Relaxed surfaces of RbBiO2 (C2/c)

Miller indices refer to the conventional cell with roughly a = 8.1 Å, b = 8.4 Å, c = 6.0 Å, beta = 123.8°. A slab's termination, or an adsorbate's site, needn't be the most stable one. Unless it was free, the lattice is the bulk crystal's, which may come from another functional.

A (010) slab (6 Bi, 12 O and 6 Rb atoms), relaxed in r2SCAN:
24
Lattice="5.9814 0 0 -1.4777 6.7237 0 0 0 26.6858" pbc="T T F"
Rb 4.486 0 7.991
Bi 0.757 3.362 8.222
O 2.671 2.104 8.616
O 4.823 4.62 8.616
O -0.292 2.115 9.524
O 1.805 4.609 9.524
Bi 3.747 3.362 9.877
Rb 1.495 0 10.26
Rb 0.757 3.362 12.172
Bi 4.486 0 12.514
O 2.529 1.226 12.848
O -1.016 5.498 12.848
O 5.52 1.226 13.838
O 1.975 5.498 13.838
Bi 1.495 0 14.172
Rb 3.747 3.362 14.514
Rb 4.486 0 16.426
Bi 0.757 3.362 16.809
O 2.699 2.115 17.161
O 4.796 4.609 17.161
O -0.319 2.104 18.07
O 1.832 4.62 18.07
Bi 3.747 3.362 18.464
Rb 1.495 0 18.695

A (110) slab (6 Bi, 12 O and 6 Rb atoms), relaxed in r2SCAN:
24
Lattice="5.8696 0 0 -2.2948 5.5237 0 0 0 30.3074" pbc="T T F"
Rb 1.715 2.343 8.046
O 4.549 2.196 8.581
Bi -1.16 4.368 9.33
O 2.644 4.587 9.332
O 0.894 0.9 10.441
Bi 4.697 1.121 10.353
O -0.948 3.354 11.12
Rb 1.891 3.194 11.835
Rb -0.909 5.288 13.197
O 1.976 5.155 13.883
O 2.391 2.084 14.524
Bi 4.453 1.83 14.638
Bi 2.115 4.099 15.669
O 4.177 3.845 15.784
O 4.592 0.774 16.424
Rb 1.608 0.641 17.111
Rb 4.678 2.735 18.473
O 1.647 2.575 19.187
O -0.195 5.029 19.867
Bi 1.872 4.808 19.955
O 3.925 1.342 20.976
Bi 1.858 1.561 20.977
O 2.019 3.733 21.726
Rb -1.016 3.586 22.261

A (130) slab (8 Bi, 16 O and 8 Rb atoms), relaxed in r2SCAN:
32
Lattice="5.9814 0 0 0.7742 10.9451 0 0 0 25.6191" pbc="T T F"
O 2.621 0.95 8.177
Bi 5.292 10.62 8.283
Rb 3.827 3.335 8.57
O 5.523 1.299 9.126
Rb 3.003 7.555 9.127
O 1.227 9.609 9.133
Bi 1.516 0.323 9.802
O 4.241 9.923 9.954
O 4.77 5.661 10.354
Bi 0.775 4.429 10.57
O 2.734 3.432 11.341
O 1.802 6.081 11.321
Rb 5.999 8.303 11.368
Rb 4.482 1.177 11.851
Bi 3.76 5.079 12.081
O 5.731 3.836 12.262
O 1.024 10.413 13.357
Bi 2.995 9.169 13.538
Rb 1.5 2.126 13.768
Rb 0.757 5.946 14.251
O 4.953 8.167 14.298
O 4.021 10.817 14.278
Bi 5.981 9.819 15.049
O 1.985 8.588 15.265
O 2.515 4.326 15.665
Bi 4.466 2.981 15.817
O 0.458 2.005 16.493
O 5.528 4.64 16.486
Rb 3.753 6.694 16.492
Rb 2.928 10.913 17.049
Bi 1.463 3.628 17.336
O 3.36 2.353 17.442
